Relaxed structures from a DFT study of Cl at the coincidence interface of Cu(111) with Al-terminated wurtzite AlN(0001)

They can include metastable forms and reference structures, such as a clean host or a free molecule. Learned potentials proposed many of the starting structures, and made any amorphous part.

A periodic cell (Al36ClCu90N36), relaxed in r2SCAN with the first 31 atoms held:
163
Lattice="8.849 2.1896 0 -6.3207 6.5687 0 0 0 24.834" pbc="T T T"
Al -0.415 1.695 21.163
Al 2.532 2.424 21.188
Al 5.483 3.158 21.188
Al -2.521 3.887 21.188
Al 0.422 4.62 21.188
Al 3.372 5.347 21.188
Al -4.635 6.074 21.163
Al -1.684 6.802 21.188
Al 1.267 7.54 21.163
N 2.532 8.752 21.696
N -2.098 2.185 21.773
N 0.848 2.913 21.769
N 1.684 5.836 21.773
N 4.638 6.561 21.769
N -3.369 7.286 21.773
N -0.419 8.024 21.769
N 3.796 3.643 21.854
N -1.261 5.103 21.875
Cu 6.308 2.039 23.657
Cu -1.423 2.164 23.677
Cu 3.806 2.225 23.672
Cu 1.15 2.269 23.657
Cu 2.563 4.343 23.672
Cu 5.019 4.361 23.672
Cu 1.365 6.432 23.677
Cu 3.929 6.621 23.657
Cu -3.725 6.712 23.677
Cu 2.532 8.752 23.653
Cu -0.07 4.348 23.751
Cu -2.51 4.449 23.751
Cu -1.202 6.512 23.751
Cu -5.043 5.852 0.849
Cu 1.28 8.003 0.849
Cu 5.044 1.445 0.894
Cu -0.018 1.453 0.85
Cu 2.502 1.49 0.878
Cu -1.272 3.619 0.929
Cu 3.796 3.643 0.903
Cu 6.308 3.598 0.879
Cu 1.269 3.663 0.893
Cu 0.03 5.834 0.929
Cu 2.579 5.84 0.876
Cu 5.077 5.821 0.893
Cu -2.539 5.855 0.928
Cu 1.261 0.721 2.935
Cu 7.589 2.902 2.934
Cu 2.536 7.293 2.934
Cu -2.53 2.901 2.959
Cu 0.006 2.907 2.954
Cu 2.528 2.913 2.957
Cu 5.056 2.907 2.957
Cu -3.794 5.097 2.954
Cu -1.262 5.1 2.966
Cu 1.277 5.1 2.96
Cu 3.799 5.1 2.956
Cu -2.532 7.297 2.959
Cu 0.003 7.294 2.954
Cu -1.266 2.166 4.991
Cu 1.268 2.179 5.008
Cu 3.791 2.182 5.013
Cu 6.319 2.181 5.01
Cu -2.532 4.364 5.013
Cu 0.004 4.364 5.012
Cu 2.533 4.366 5.013
Cu 5.052 4.366 5.014
Cu -3.802 6.564 4.991
Cu -1.264 6.563 5.013
Cu 1.276 6.561 4.992
Cu 3.79 6.554 5.009
Cu 2.528 8.748 5
Cu -1.265 3.594 7.024
Cu -2.567 5.846 7.024
Cu 0.035 5.848 7.021
Cu 0.003 1.449 7.059
Cu 2.538 1.446 7.071
Cu 5.055 1.461 7.079
Cu 1.273 3.632 7.08
Cu 3.791 3.637 7.066
Cu 6.315 3.647 7.072
Cu -5.062 5.823 7.06
Cu 2.523 5.817 7.073
Cu 5.045 5.821 7.08
Cu 1.261 8.022 7.06
Cu 1.28 0.706 9.11
Cu 2.535 2.922 9.14
Cu 5.037 2.909 9.14
Cu 7.586 2.93 9.11
Cu 3.8 5.083 9.141
Cu 2.505 7.279 9.11
Cu -2.567 2.853 9.181
Cu 0.045 2.855 9.152
Cu -3.865 5.083 9.153
Cl -1.26 5.114 9.165
Cu 1.331 5.09 9.183
Cu -2.56 7.35 9.182
Cu 0.021 7.359 9.154
Cu 2.525 8.747 11.123
Cu -1.235 2.172 11.238
Cu 1.274 2.161 11.206
Cu 6.33 2.2 11.209
Cu -3.813 6.537 11.238
Cu 1.254 6.585 11.238
Cu 3.769 6.559 11.205
Cu 3.791 2.183 11.286
Cu 2.532 4.369 11.284
Cu 5.053 4.367 11.283
Cu -2.562 4.33 11.48
Cu 0.047 4.356 11.481
Cu -1.28 6.61 11.486
Al 2.972 0.74 13.611
Al 0.834 2.91 13.617
Al 3.795 3.64 13.58
Al -4.207 4.381 13.617
Al 6.719 4.378 13.611
Al -1.262 5.101 13.634
Al 1.692 5.806 13.612
Al -0.414 8.011 13.618
Al 2.529 8.751 13.611
N -4.627 6.088 14.249
N -0.435 1.694 14.251
N 2.527 2.432 14.257
N 5.475 3.149 14.259
N -2.533 3.887 14.279
N 0.424 4.608 14.28
N 3.38 5.343 14.256
N -1.679 6.808 14.281
N 1.274 7.521 14.251
Al -0.425 1.696 16.16
Al 2.532 2.427 16.158
Al 5.478 3.155 16.159
Al -2.53 3.886 16.172
Al 0.425 4.611 16.173
Al 3.374 5.343 16.157
Al -4.63 6.079 16.158
Al -1.68 6.807 16.173
Al 1.268 7.529 16.159
N 0.846 2.908 16.775
N 3.795 3.642 16.772
N 6.74 4.373 16.775
N -1.262 5.101 16.778
N 1.69 5.827 16.775
N 4.633 6.563 16.774
N -3.366 7.295 16.775
N -0.416 8.024 16.775
N 2.531 8.751 16.762
Al 0.848 2.912 18.674
Al 3.795 3.643 18.666
Al 6.743 4.375 18.673
Al -1.261 5.102 18.671
Al 1.687 5.83 18.673
Al 4.636 6.56 18.673
Al -3.366 7.292 18.673
Al -0.419 8.024 18.674
Al 2.531 8.752 18.665
N -0.42 1.7 19.263
N 2.538 2.429 19.288
N 5.475 3.16 19.288
N -2.524 3.891 19.289
N 0.419 4.615 19.289
N 3.373 5.339 19.288
N -4.629 6.075 19.262
N -1.68 6.801 19.289
N 1.265 7.533 19.263

A periodic cell (Al36ClCu90N36), relaxed in r2SCAN with the first 31 atoms held:
163
Lattice="8.849 2.1896 0 -6.3207 6.5687 0 0 0 24.834" pbc="T T T"
Al -0.415 1.695 21.163
Al 2.532 2.424 21.188
Al 5.483 3.158 21.188
Al -2.521 3.887 21.188
Al 0.422 4.62 21.188
Al 3.372 5.347 21.188
Al -4.635 6.074 21.163
Al -1.684 6.802 21.188
Al 1.267 7.54 21.163
N 2.532 8.752 21.696
N -2.098 2.185 21.773
N 0.848 2.913 21.769
N 1.684 5.836 21.773
N 4.638 6.561 21.769
N -3.369 7.286 21.773
N -0.419 8.024 21.769
N 3.796 3.643 21.854
N -1.261 5.103 21.875
Cu 6.308 2.039 23.657
Cu -1.423 2.164 23.677
Cu 3.806 2.225 23.672
Cu 1.15 2.269 23.657
Cu 2.563 4.343 23.672
Cu 5.019 4.361 23.672
Cu 1.365 6.432 23.677
Cu 3.929 6.621 23.657
Cu -3.725 6.712 23.677
Cu 2.532 8.752 23.653
Cu -0.07 4.348 23.751
Cu -2.51 4.449 23.751
Cu -1.202 6.512 23.751
Cu -0.044 1.461 0.85
Cu 2.473 1.497 0.874
Cu 5.015 1.452 0.892
Cu -1.298 3.63 0.933
Cu 6.282 3.607 0.879
Cu 1.244 3.671 0.899
Cu 3.77 3.651 0.898
Cu 0.002 5.843 0.931
Cu 2.553 5.848 0.878
Cu 5.048 5.829 0.894
Cu -5.069 5.86 0.852
Cu -2.566 5.861 0.931
Cu 1.251 8.011 0.852
Cu 1.21 0.734 2.938
Cu 7.537 2.922 2.937
Cu 2.478 7.306 2.937
Cu -2.583 2.917 2.963
Cu -0.046 2.92 2.959
Cu 2.48 2.923 2.956
Cu 5.001 2.924 2.952
Cu -3.847 5.11 2.957
Cu -1.313 5.115 2.974
Cu 1.222 5.117 2.963
Cu 3.744 5.115 2.955
Cu -2.583 7.314 2.959
Cu -0.052 7.309 2.958
Cu -1.345 2.205 5.009
Cu 1.19 2.195 5.009
Cu 3.718 2.201 5.026
Cu 6.232 2.209 4.991
Cu 8.771 2.2 4.993
Cu -2.606 4.392 5.026
Cu -0.079 4.385 5.024
Cu 2.45 4.374 4.997
Cu 4.975 4.393 5.013
Cu -3.857 6.584 4.994
Cu -1.348 6.578 5.029
Cu 1.177 6.574 5.009
Cu 3.713 6.577 5.002
Cu 2.425 5.816 7.009
Cu -5.126 5.875 7.017
Cu 1.131 8.061 7.008
Cu -0.104 1.478 7.054
Cu 2.433 1.479 7.074
Cu 4.952 1.474 7.091
Cu -1.374 3.666 7.085
Cu 1.163 3.665 7.074
Cu 3.689 3.667 7.076
Cu 6.207 3.669 7.061
Cu -0.123 5.843 7.094
Cu -2.636 5.854 7.109
Cu 4.948 5.858 7.083
Cu 1.166 0.803 9.107
Cu -0.141 2.929 9.124
Cu 4.916 2.939 9.146
Cu -2.681 2.964 9.145
Cu 2.417 2.956 9.142
Cu 7.407 3.016 9.102
Cu 1.085 5.036 9.177
Cu -3.873 5.128 9.173
Cu -1.392 5.122 9.204
Cu 3.692 5.071 9.158
Cl 2.269 7.202 9.242
Cu -2.684 7.324 9.178
Cu -0.239 7.317 9.185
Cu -1.42 2.23 11.177
Cu 1.111 2.203 11.174
Cu 6.154 2.262 11.229
Cu 8.679 2.264 11.191
Cu -3.965 6.586 11.242
Cu 3.632 2.217 11.288
Cu -2.688 4.405 11.319
Cu -0.159 4.381 11.303
Cu 2.358 4.378 11.319
Cu 4.895 4.428 11.275
Cu -1.452 6.609 11.352
Cu 1.02 6.596 11.388
Cu 3.609 6.594 11.357
Al 0.876 2.909 13.595
Al 3.836 3.625 13.588
Al -4.171 4.366 13.629
Al 6.76 4.357 13.599
Al -1.231 5.084 13.602
Al 1.744 5.805 13.627
Al -6.272 6.537 13.635
Al -3.309 7.296 13.604
Al -0.365 7.984 13.619
N -0.39 1.684 14.239
N 2.564 2.42 14.255
N 5.518 3.126 14.252
N -2.491 3.87 14.262
N 0.456 4.602 14.259
N 3.425 5.324 14.272
N -4.579 6.076 14.262
N -1.638 6.786 14.265
N 1.315 7.511 14.279
Al -0.394 1.689 16.151
Al 2.559 2.418 16.155
Al 5.507 3.142 16.155
Al -2.501 3.876 16.162
Al 0.449 4.603 16.159
Al 3.403 5.332 16.168
Al -4.599 6.071 16.166
Al -1.653 6.794 16.164
Al 1.295 7.521 16.175
N -2.082 2.173 16.768
N 0.872 2.902 16.769
N 3.824 3.63 16.773
N -4.186 4.363 16.775
N -1.236 5.091 16.774
N 1.715 5.814 16.776
N -6.29 6.556 16.765
N -3.336 7.287 16.774
N -0.394 8.012 16.777
Al -2.091 2.18 18.669
Al 0.862 2.908 18.67
Al 3.811 3.636 18.666
Al -4.197 4.365 18.674
Al -1.247 5.096 18.668
Al 1.701 5.822 18.674
Al -6.303 6.559 18.667
Al -3.35 7.288 18.673
Al -0.407 8.018 18.674
N -0.406 1.697 19.262
N 2.55 2.425 19.287
N 5.49 3.156 19.288
N -2.509 3.885 19.288
N 0.431 4.61 19.289
N 3.387 5.333 19.287
N -4.615 6.07 19.262
N -1.667 6.795 19.29
N 1.278 7.528 19.261

A periodic cell (Al36ClCu91N36), relaxed in r2SCAN with the first 31 atoms held:
164
Lattice="8.849 2.1896 0 -6.3207 6.5687 0 0 0 24.834" pbc="T T T"
Al -0.415 1.695 21.163
Al 2.532 2.424 21.188
Al 5.483 3.158 21.188
Al -2.521 3.887 21.188
Al 0.422 4.62 21.188
Al 3.372 5.347 21.188
Al -4.635 6.074 21.163
Al -1.684 6.802 21.188
Al 1.267 7.54 21.163
N 2.532 8.752 21.696
N -2.098 2.185 21.773
N 0.848 2.913 21.769
N 1.684 5.836 21.773
N 4.638 6.561 21.769
N -3.369 7.286 21.773
N -0.419 8.024 21.769
N 3.796 3.643 21.854
N -1.261 5.103 21.875
Cu 6.308 2.039 23.657
Cu -1.423 2.164 23.677
Cu 3.806 2.225 23.672
Cu 1.15 2.269 23.657
Cu 2.563 4.343 23.672
Cu 5.019 4.361 23.672
Cu 1.365 6.432 23.677
Cu 3.929 6.621 23.657
Cu -3.725 6.712 23.677
Cu 2.532 8.752 23.653
Cu -0.07 4.348 23.751
Cu -2.51 4.449 23.751
Cu -1.202 6.512 23.751
Cu -0.02 1.452 0.844
Cu -5.042 5.851 0.843
Cu 1.28 8 0.843
Cu 5.039 1.444 0.883
Cu 2.498 1.49 0.868
Cu -1.272 3.617 0.916
Cu 3.796 3.642 0.89
Cu 6.309 3.593 0.867
Cu 1.27 3.663 0.884
Cu 0.03 5.835 0.917
Cu 2.58 5.841 0.868
Cu 5.077 5.818 0.882
Cu -2.542 5.854 0.917
Cu 1.258 0.717 2.925
Cu -2.527 2.89 2.936
Cu 0.006 2.904 2.933
Cu 2.527 2.91 2.934
Cu 5.058 2.902 2.934
Cu 7.59 2.899 2.924
Cu -3.794 5.091 2.933
Cu -1.263 5.095 2.936
Cu 1.278 5.103 2.937
Cu 3.799 5.097 2.933
Cu -2.538 7.293 2.938
Cu 0.001 7.291 2.933
Cu 2.534 7.292 2.924
Cu -1.258 2.17 4.976
Cu 1.26 2.174 4.978
Cu 3.786 2.174 4.974
Cu 6.32 2.168 4.979
Cu -2.523 4.356 4.973
Cu 0.003 4.371 4.973
Cu 2.53 4.367 4.973
Cu 5.057 4.359 4.973
Cu -3.799 6.548 4.977
Cu -1.275 6.55 4.974
Cu 1.262 6.56 4.977
Cu 3.794 6.557 4.978
Cu 2.528 8.742 4.995
Cu 2.516 1.433 7.012
Cu 5.04 1.436 7.014
Cu -1.233 3.639 7.021
Cu 1.266 3.639 7.014
Cu 3.789 3.629 7.009
Cu 6.325 3.622 7.01
Cu -2.54 5.782 7.024
Cu -0.028 5.842 7.021
Cu 2.524 5.83 7.01
Cu 5.06 5.809 7.015
Cu 0.002 1.448 7.054
Cu -5.056 5.81 7.054
Cu 1.251 8.009 7.051
Cu -2.447 2.921 8.996
Cu 2.528 2.887 9.045
Cu 5.05 2.902 9.044
Cu 1.195 5.146 9.001
Cu 3.776 5.082 9.043
Cu -2.556 7.188 9.005
Cu 1.272 0.688 9.095
Cu 0.05 2.919 9.118
Cu 7.585 2.916 9.091
Cu -3.807 5.025 9.121
Cu -1.27 5.085 9.124
Cu -0.055 7.309 9.115
Cu 2.5 7.27 9.091
Cu 3.788 1.798 10.989
Cu 2.195 4.525 10.986
Cu 5.367 4.55 10.975
Cu 2.518 8.73 11.129
Cu -1.152 2.148 11.236
Cu 1.27 2.114 11.176
Cu 6.346 2.2 11.167
Cu -3.875 6.446 11.242
Cu 3.733 6.554 11.172
Cu 1.208 6.65 11.231
Cu -0.098 4.322 11.301
Cu -2.518 4.447 11.305
Cu -1.202 6.486 11.298
Cl 3.794 3.632 12.084
Al 2.945 0.732 13.601
Al 0.812 2.9 13.593
Al -4.206 4.408 13.593
Al 6.74 4.362 13.602
Al -1.262 5.102 13.577
Al 1.7 5.834 13.6
Al -0.391 7.998 13.593
Al 2.531 8.753 13.628
N -0.433 1.692 14.277
N 2.471 2.389 14.341
N 5.542 3.122 14.339
Al 3.795 3.642 14.268
N -2.533 3.88 14.252
N 0.432 4.613 14.252
N 3.373 5.415 14.339
N -4.63 6.09 14.277
N -1.685 6.813 14.251
N 1.278 7.526 14.276
Al -0.424 1.698 16.171
Al 2.47 2.373 16.226
Al 5.557 3.129 16.226
Al -2.526 3.889 16.155
Al 0.422 4.614 16.154
Al 3.359 5.425 16.225
Al -4.628 6.079 16.171
Al -1.68 6.804 16.154
Al 1.268 7.53 16.17
N 3.795 3.643 16.669
N -2.095 2.201 16.803
N 0.823 2.921 16.806
N -4.193 4.388 16.806
N -1.261 5.102 16.765
N 1.669 5.831 16.803
N -3.357 7.276 16.803
N -0.414 7.998 16.805
N 2.531 8.752 16.777
Al 3.796 3.643 18.645
Al -2.099 2.195 18.692
Al 0.837 2.918 18.694
Al -4.202 4.378 18.694
Al -1.261 5.103 18.663
Al 1.677 5.831 18.692
Al -3.361 7.282 18.692
Al -0.418 8.012 18.694
Al 2.531 8.752 18.678
N -0.419 1.698 19.272
N 2.542 2.434 19.269
N 5.47 3.162 19.269
N -2.518 3.895 19.296
N 0.413 4.618 19.296
N 3.375 5.333 19.269
N -4.631 6.076 19.271
N -1.678 6.795 19.296
N 1.267 7.534 19.272

A slab (Al36ClCu91N36, net moment 0.7 μB), relaxed in r2SCAN with the first 31 atoms held:
164
Lattice="8.849 2.1896 0 -6.3207 6.5687 0 0 0 35.53" pbc="T T F"
Al -0.415 1.694 14.159
Al 2.531 2.423 14.184
Al 5.483 3.157 14.184
Al -2.521 3.886 14.184
Al 0.422 4.619 14.184
Al 3.371 5.346 14.184
Al -4.636 6.073 14.159
Al -1.685 6.801 14.184
Al 1.267 7.539 14.159
N 2.531 8.751 14.692
N -2.099 2.185 14.769
N 0.847 2.913 14.765
N 3.795 3.642 14.85
N 1.684 5.836 14.769
N 4.637 6.56 14.765
N -3.369 7.286 14.769
N -0.42 8.023 14.765
N -1.261 5.102 14.871
Cu 2.531 8.751 16.649
Cu 6.308 2.038 16.653
Cu -1.423 2.163 16.673
Cu 3.805 2.225 16.668
Cu 1.149 2.268 16.653
Cu -0.071 4.347 16.747
Cu 2.562 4.343 16.668
Cu -2.511 4.448 16.747
Cu 5.018 4.36 16.668
Cu 1.365 6.431 16.673
Cu -1.203 6.511 16.747
Cu 3.928 6.621 16.653
Cu -3.726 6.712 16.673
Cl -1.352 5.069 4.403
Al -0.005 0.094 6.507
Al 5.872 1.551 6.51
Al -1.27 5.111 6.546
Al 2.929 0.819 6.579
Al 0.883 2.832 6.569
Al 3.827 3.555 6.581
Al 6.74 4.297 6.625
Al -4.192 4.379 6.965
Al 1.669 5.835 6.963
N -2.492 3.86 7.201
N 0.407 4.574 7.168
N 3.383 5.307 7.174
N -4.637 6.105 7.193
N -1.687 6.82 7.158
N 1.265 7.576 7.165
N -0.426 1.725 7.301
N 2.534 2.46 7.343
N 5.469 3.173 7.353
Al 0.398 4.576 9.134
Al -1.682 6.818 9.097
Al 1.252 7.582 9.137
Al -0.419 1.704 9.187
Al 2.532 2.432 9.21
Al 5.479 3.157 9.214
Al -2.487 3.866 9.155
Al 3.384 5.301 9.184
Al -4.639 6.116 9.158
N 1.678 5.832 9.646
N -4.206 4.372 9.665
N -1.261 5.113 9.722
N -2.102 2.187 9.788
N 0.844 2.918 9.784
N 3.796 3.641 9.802
N -3.354 7.288 9.753
N -0.425 8.011 9.756
N 2.53 8.753 9.751
Al 1.679 5.832 11.646
Al -2.103 2.187 11.692
Al 0.846 2.915 11.69
Al 3.796 3.64 11.695
Al -4.207 4.373 11.654
Al -1.261 5.109 11.652
Al -3.358 7.288 11.674
Al -0.424 8.016 11.674
Al 2.53 8.752 11.675
N -0.417 1.698 12.245
N 0.419 4.625 12.25
N 3.367 5.351 12.235
N -4.626 6.069 12.222
N 1.265 7.526 12.223
N 2.536 2.423 12.266
N 5.479 3.156 12.266
N -2.525 3.898 12.25
N -1.679 6.797 12.265
Cu 5.039 1.443 18.731
Cu -0.021 1.451 18.684
Cu 2.499 1.49 18.713
Cu 3.795 3.641 18.737
Cu 6.307 3.593 18.712
Cu 1.27 3.663 18.73
Cu 2.58 5.839 18.712
Cu 5.077 5.817 18.73
Cu -5.042 5.85 18.685
Cu 1.278 7.999 18.685
Cu -1.273 3.617 18.765
Cu 0.028 5.832 18.765
Cu -2.54 5.852 18.765
Cu 1.261 0.716 20.781
Cu -2.53 2.893 20.805
Cu 0.006 2.901 20.798
Cu 2.528 2.909 20.802
Cu 5.055 2.903 20.802
Cu 7.587 2.9 20.78
Cu -3.796 5.092 20.798
Cu -1.263 5.094 20.809
Cu 1.277 5.099 20.805
Cu 3.797 5.095 20.802
Cu -2.536 7.292 20.806
Cu 0.001 7.29 20.798
Cu 2.532 7.288 20.78
Cu 2.525 8.74 22.848
Cu -1.266 2.169 22.856
Cu 1.263 2.169 22.858
Cu 3.788 2.172 22.867
Cu 6.318 2.173 22.858
Cu -2.533 4.359 22.862
Cu -0.001 4.36 22.862
Cu 2.527 4.36 22.867
Cu 5.052 4.359 22.867
Cu -3.799 6.55 22.857
Cu -1.268 6.551 22.863
Cu 1.262 6.553 22.857
Cu 3.787 6.551 22.858
Cu -0.007 1.442 24.921
Cu 2.521 1.442 24.925
Cu 5.051 1.444 24.925
Cu -1.271 3.632 24.923
Cu 1.258 3.631 24.926
Cu 3.786 3.633 24.932
Cu 6.315 3.633 24.925
Cu -5.065 5.823 24.921
Cu -2.536 5.822 24.923
Cu -0.006 5.822 24.923
Cu 2.521 5.823 24.925
Cu 5.048 5.823 24.926
Cu 1.258 8.013 24.92
Cu 1.254 0.707 26.981
Cu -2.538 2.897 26.982
Cu -0.01 2.896 26.981
Cu 2.518 2.896 26.984
Cu 5.048 2.896 26.984
Cu 7.576 2.896 26.981
Cu -3.804 5.087 26.981
Cu -1.275 5.087 26.98
Cu 1.254 5.086 26.981
Cu 3.782 5.086 26.984
Cu -2.538 7.276 26.982
Cu -0.009 7.276 26.981
Cu 2.518 7.276 26.981
Cu -1.273 2.165 29.023
Cu 1.254 2.165 29.024
Cu 3.783 2.165 29.025
Cu 6.312 2.166 29.024
Cu -2.538 4.356 29.022
Cu -0.01 4.355 29.022
Cu 2.518 4.355 29.025
Cu 5.047 4.356 29.024
Cu -3.802 6.545 29.023
Cu -1.273 6.545 29.022
Cu 1.254 6.545 29.023
Cu 3.782 6.545 29.024
Cu 2.519 8.734 29.024

A slab (Al36Cu91N36, net moment 0.2 μB), relaxed in r2SCAN with the first 31 atoms held:
163
Lattice="8.849 2.1896 0 -6.3207 6.5687 0 0 0 35.53" pbc="T T F"
Al -0.415 1.694 14.159
Al 2.531 2.423 14.184
Al 5.483 3.157 14.184
Al -2.521 3.886 14.184
Al 0.422 4.619 14.184
Al 3.371 5.346 14.184
Al -4.636 6.073 14.159
Al -1.685 6.801 14.184
Al 1.267 7.539 14.159
N 2.531 8.751 14.692
N -2.099 2.185 14.769
N 0.847 2.913 14.765
N 3.795 3.642 14.85
N 1.684 5.836 14.769
N 4.637 6.56 14.765
N -3.369 7.286 14.769
N -0.42 8.023 14.765
N -1.261 5.102 14.871
Cu 2.531 8.751 16.649
Cu 6.308 2.038 16.653
Cu -1.423 2.163 16.673
Cu 3.805 2.225 16.668
Cu 1.149 2.268 16.653
Cu -0.071 4.347 16.747
Cu 2.562 4.343 16.668
Cu -2.511 4.448 16.747
Cu 5.018 4.36 16.668
Cu 1.365 6.431 16.673
Cu -1.203 6.511 16.747
Cu 3.928 6.621 16.653
Cu -3.726 6.712 16.673
Al -0.012 0.054 6.504
Al 3.811 3.58 6.515
Al -1.262 5.102 6.492
Al 2.959 0.769 6.57
Al 5.875 1.49 6.566
Al 0.835 2.867 6.601
Al 6.776 4.34 6.598
Al -4.191 4.383 6.931
Al 1.666 5.833 6.93
N -2.495 3.871 7.222
N 0.405 4.587 7.219
N 3.381 5.318 7.184
N -4.642 6.103 7.202
N -1.681 6.799 7.211
N 1.262 7.564 7.202
N -0.418 1.696 7.299
N 2.524 2.444 7.266
N 5.481 3.175 7.262
Al -1.682 6.806 9.13
Al -0.418 1.696 9.187
Al 2.531 2.428 9.163
Al 5.481 3.159 9.16
Al -2.491 3.874 9.165
Al 0.4 4.588 9.164
Al 3.382 5.311 9.18
Al -4.64 6.111 9.16
Al 1.257 7.571 9.159
N -4.207 4.374 9.686
N 1.683 5.832 9.684
N 0.85 2.913 9.773
N 3.798 3.635 9.767
N 6.742 4.371 9.772
N -1.262 5.108 9.754
N -3.361 7.295 9.75
N -0.427 8.022 9.75
N 2.531 8.751 9.762
Al 0.85 2.913 11.684
Al 3.797 3.637 11.674
Al 6.743 4.373 11.683
Al -1.262 5.107 11.667
Al 1.682 5.831 11.656
Al 4.641 6.562 11.658
Al -3.361 7.292 11.67
Al -0.425 8.023 11.671
Al 2.531 8.751 11.679
N -0.418 1.7 12.243
N 3.371 5.345 12.239
N -4.625 6.07 12.228
N 1.262 7.528 12.228
N 2.539 2.426 12.266
N 5.476 3.158 12.266
N -2.526 3.893 12.256
N 0.421 4.62 12.256
N -1.68 6.801 12.265
Cu 5.039 1.444 18.731
Cu -0.02 1.451 18.685
Cu 2.499 1.49 18.713
Cu 3.795 3.642 18.737
Cu 6.307 3.594 18.712
Cu 1.27 3.663 18.73
Cu 2.58 5.84 18.712
Cu 5.077 5.817 18.73
Cu -5.042 5.851 18.685
Cu 1.279 7.999 18.685
Cu -1.273 3.618 18.765
Cu 0.028 5.833 18.766
Cu -2.54 5.852 18.765
Cu 1.261 0.716 20.781
Cu -2.53 2.894 20.805
Cu 0.006 2.902 20.798
Cu 2.528 2.909 20.802
Cu 5.055 2.903 20.802
Cu 7.587 2.901 20.78
Cu -3.796 5.093 20.798
Cu -1.263 5.095 20.81
Cu 1.276 5.099 20.805
Cu 3.797 5.096 20.802
Cu -2.536 7.293 20.806
Cu 0.001 7.291 20.798
Cu 2.532 7.288 20.781
Cu 2.525 8.741 22.849
Cu -1.266 2.169 22.857
Cu 1.263 2.17 22.858
Cu 3.788 2.173 22.867
Cu 6.318 2.174 22.858
Cu -2.533 4.359 22.863
Cu -0.001 4.36 22.863
Cu 2.527 4.361 22.867
Cu 5.052 4.36 22.867
Cu -3.799 6.551 22.857
Cu -1.268 6.552 22.863
Cu 1.262 6.553 22.857
Cu 3.787 6.551 22.858
Cu -0.007 1.443 24.921
Cu 2.521 1.443 24.926
Cu 5.051 1.444 24.926
Cu -1.271 3.633 24.924
Cu 1.258 3.632 24.926
Cu 3.786 3.634 24.932
Cu 6.315 3.634 24.926
Cu -5.065 5.824 24.921
Cu -2.536 5.823 24.923
Cu -0.006 5.823 24.923
Cu 2.521 5.824 24.926
Cu 5.048 5.824 24.926
Cu 1.258 8.014 24.921
Cu 1.254 0.708 26.982
Cu -2.538 2.898 26.982
Cu -0.01 2.897 26.981
Cu 2.518 2.897 26.984
Cu 5.048 2.897 26.984
Cu 7.576 2.897 26.981
Cu -3.804 5.088 26.981
Cu -1.275 5.088 26.98
Cu 1.253 5.087 26.982
Cu 3.782 5.087 26.984
Cu -2.538 7.277 26.982
Cu -0.009 7.277 26.981
Cu 2.518 7.277 26.981
Cu -1.273 2.166 29.023
Cu 1.254 2.166 29.025
Cu 3.783 2.166 29.025
Cu 6.312 2.167 29.024
Cu -2.538 4.356 29.022
Cu -0.01 4.356 29.022
Cu 2.518 4.356 29.025
Cu 5.047 4.357 29.024
Cu -3.802 6.545 29.023
Cu -1.273 6.546 29.023
Cu 1.254 6.545 29.023
Cu 3.782 6.546 29.024
Cu 2.519 8.735 29.024
